Relaxed surfaces of TeSe4Zn5 (I-4)

Miller indices refer to the conventional cell with roughly a = 8.9 Å, c = 5.7 Å. A slab's termination, or an adsorbate's site, needn't be the most stable one. Unless it was free, the lattice is the bulk crystal's, which may come from another functional.

A (120) slab (24 Se, 6 Te and 30 Zn atoms), relaxed in LDA:
60
Lattice="5.6534 0 0 0 19.9759 0 0 0 24.4203" pbc="T T F"
Te 2.791 13.979 6.877
Se 2.789 17.973 7.045
Se 2.773 2.086 7.068
Se 2.821 5.975 7.084
Se 2.798 9.926 7.106
Zn 3.786 0.044 7.643
Zn 3.96 11.885 7.693
Zn 3.989 16.058 7.704
Zn 3.928 4.008 7.782
Zn 3.889 7.955 7.779
Zn 1.586 2.1 9.148
Zn 1.455 6.006 9.055
Zn 1.515 9.97 9.128
Zn 1.46 13.97 9.089
Zn 1.592 17.889 9.119
Te 0.093 0.006 9.239
Se 0.097 8.006 9.24
Se 0.103 11.952 9.224
Se 0.1 4.009 9.287
Se 0.103 15.974 9.271
Se 2.909 9.978 11.145
Zn 4.24 12 11.131
Se 2.894 14.015 11.087
Se 2.902 2.01 11.218
Te 2.897 5.992 11.211
Zn 4.323 15.974 11.243
Se 2.892 17.944 11.185
Zn 4.408 3.913 11.32
Zn 4.412 8.074 11.265
Zn 4.233 19.966 11.333
Zn 1.581 14.066 13.101
Zn 1.406 17.988 13.087
Se 0.065 0.034 13.235
Zn 1.496 2.004 13.177
Zn 1.585 9.905 13.156
Te 0.071 11.986 13.21
Se 0.076 15.969 13.202
Se 0.067 3.964 13.334
Zn 1.414 5.978 13.289
Se 0.083 8 13.275
Se 2.93 2.005 15.15
Se 2.927 13.969 15.133
Se 2.93 6.026 15.197
Se 2.923 9.972 15.18
Te 2.919 17.973 15.181
Zn 4.418 0.09 15.302
Zn 4.286 4.008 15.331
Zn 4.342 8.008 15.292
Zn 4.413 15.878 15.272
Zn 4.282 11.972 15.365
Zn 1.062 10.023 16.641
Zn 1.102 13.97 16.638
Zn 1.163 1.921 16.717
Zn 1.133 6.093 16.727
Zn 0.96 17.935 16.777
Se 5.625 8.052 17.314
Se 5.648 12.004 17.336
Se 5.616 0.006 17.375
Se 5.6 15.892 17.352
Te 5.617 3.999 17.543

A (312) slab (24 Se, 6 Te and 30 Zn atoms), relaxed in LDA with the first 20 atoms held:
60
Lattice="6.9205 0 0 2.3022 16.3135 0 0 0 24.4621" pbc="T T F"
Zn 5.819 4.099 11.126
Se 1.169 3.292 11.229
Zn 3.476 7.221 11.221
Te 3.457 9.789 11.236
Se 8.047 13.059 11.212
Zn 5.762 13.867 11.236
Se 5.742 16.291 11.249
Zn 1.193 0.875 11.338
Se 5.79 6.515 11.255
Zn 7.957 10.649 11.26
Zn 2.355 13.888 13.125
Zn 4.631 0.696 13.219
Te 4.611 3.265 13.234
Se 2.281 6.534 13.21
Zn 6.917 7.343 13.234
Se 6.896 9.766 13.247
Se 4.626 13.081 13.227
Zn 2.191 4.124 13.258
Zn 4.65 10.664 13.336
Se 2.326 16.304 13.253
Te 5.86 6.615 6.969
Se 3.6 0.047 7.096
Se 1.293 3.351 7.108
Se 3.473 9.862 7.077
Se 8.103 13.06 7.119
Zn 1.577 1.089 7.651
Zn 6.109 4.21 7.718
Zn 3.673 7.618 7.761
Zn 8.364 10.819 7.778
Zn 6.087 14.109 7.774
Zn 4.609 10.607 9.055
Zn 4.479 0.818 9.197
Se 4.572 3.247 9.233
Zn 2.281 4.067 9.177
Zn 6.882 7.341 9.232
Zn 2.269 13.717 9.15
Se 2.251 6.494 9.281
Se 6.872 9.776 9.277
Se 4.6 13.024 9.261
Te 9.208 16.289 9.254
Se 1.113 3.239 15.226
Se 5.733 6.506 15.18
Zn 3.436 7.311 15.237
Se 3.432 9.752 15.224
Te 8.044 13.034 15.215
Se 5.716 16.304 15.201
Zn 1.119 0.807 15.285
Zn 8.031 10.463 15.297
Zn 5.621 13.89 15.311
Zn 5.769 4.084 15.414
Zn 4.954 1.023 16.678
Zn 2.661 4.201 16.731
Zn 7.131 7.599 16.728
Zn 4.894 10.857 16.716
Zn 2.696 14.178 16.817
Se 6.931 9.851 17.344
Se 0.109 0.131 17.355
Se 4.707 3.255 17.397
Se 4.705 13.112 17.387
Te 2.406 6.599 17.5

A (100) slab (12 Se, 3 Te and 15 Zn atoms), relaxed in LDA:
30
Lattice="5.6534 0 0 0 8.9335 0 0 0 28.4071" pbc="T T F"
Se 3.015 0.967 7.935
Zn 1.438 8.382 8.379
Se 5.434 6.973 8.869
Zn 1.773 2.452 9.32
Te 2.941 4.64 9.496
Zn 4.25 8.855 9.802
Se 5.606 1.766 10.659
Zn 1.288 6.235 10.654
Zn 4.218 3.638 11.492
Se 2.746 8.029 11.524
Zn 1.454 0.948 12.39
Se 5.615 5.347 12.456
Se 2.807 2.742 13.274
Zn 4.107 7.044 13.279
Te 5.582 0 14.204
Zn 1.376 4.467 14.204
Zn 4.107 1.889 15.128
Se 2.807 6.191 15.133
Se 5.615 3.586 15.951
Zn 1.454 7.986 16.017
Se 2.746 0.904 16.884
Zn 4.218 5.296 16.915
Se 5.606 7.168 17.748
Zn 1.288 2.699 17.753
Zn 4.25 0.079 18.605
Te 2.941 4.294 18.911
Zn 1.773 6.482 19.087
Se 5.434 1.96 19.538
Zn 1.438 0.551 20.028
Se 3.015 7.967 20.472

A (130) slab (32 Se, 8 Te and 40 Zn atoms), relaxed in LDA with the first 30 atoms held:
80
Lattice="11.3069 0 0 2.8267 14.1251 0 0 0 25.5601" pbc="T T F"
Zn 1.325 2.522 10.893
Zn 6.978 2.522 10.893
Se 5.657 4.527 11.124
Se 11.311 4.527 11.124
Zn 1.502 6.413 11.353
Zn 7.155 6.413 11.353
Te 5.653 8.475 11.657
Te 11.307 8.475 11.657
Zn 7.155 10.537 11.96
Zn 12.809 10.537 11.96
Se 5.657 12.424 12.189
Se 11.311 12.424 12.189
Zn 4.152 0.303 12.42
Zn 9.805 0.303 12.42
Se 2.823 2.293 12.78
Se 8.476 2.293 12.78
Zn 4.24 4.238 13.069
Zn 9.894 4.238 13.069
Se 2.823 6.182 13.358
Se 8.476 6.182 13.358
Zn 4.152 8.172 13.718
Zn 9.805 8.172 13.718
Se 2.83 10.177 13.949
Se 8.484 10.177 13.949
Zn 4.328 12.063 14.178
Zn 9.982 12.063 14.178
Te 0 0 14.482
Te 5.653 0 14.482
Zn 1.502 2.062 14.785
Zn 7.155 2.062 14.785
Se 11.354 5.011 7.008
Se 5.481 9.199 7.544
Se 11.197 9.05 7.561
Zn 12.182 6.922 7.884
Se 11.17 12.929 8.155
Se 5.516 13.038 8.175
Zn 7.025 7.825 8.4
Zn 12.264 10.895 8.526
Te 2.559 2.813 8.57
Te 8.253 2.834 8.648
Zn 6.624 11.045 8.556
Zn 10.199 4.476 8.921
Zn 9.463 0.678 9.018
Zn 3.873 0.741 9.084
Se 2.831 6.811 9.347
Se 8.61 6.621 9.429
Zn 9.884 8.722 9.525
Zn 3.865 4.672 9.578
Zn 4.163 8.807 9.576
Se 8.498 10.714 9.96
Se 2.838 10.777 9.968
Zn 4.258 12.737 10.196
Zn 9.936 12.682 10.183
Se 11.289 0.527 10.532
Se 5.679 0.498 10.573
Se 5.685 3.984 14.981
Se 11.329 3.994 14.998
Zn 7.067 5.943 15.354
Zn 1.408 5.951 15.366
Se 5.683 7.949 15.579
Se 11.321 7.972 15.601
Zn 7.043 9.931 15.897
Zn 12.782 9.935 15.943
Se 11.496 12.012 16.069
Zn 6.516 14.021 16.078
Se 5.598 11.835 16.238
Zn 3.899 3.697 16.498
Zn 9.55 3.671 16.525
Zn 10.067 0.084 16.788
Se 8.336 1.719 16.854
Se 2.625 1.775 16.912
Zn 9.514 7.697 17.094
Zn 3.871 7.812 17.095
Zn 9.91 10.885 17.169
Te 2.693 5.641 17.583
Te 8.299 5.587 17.605
Zn 3.63 11.786 17.715
Se 2.695 9.633 17.966
Se 8.303 9.568 17.975
Se 2.853 13.703 18.633
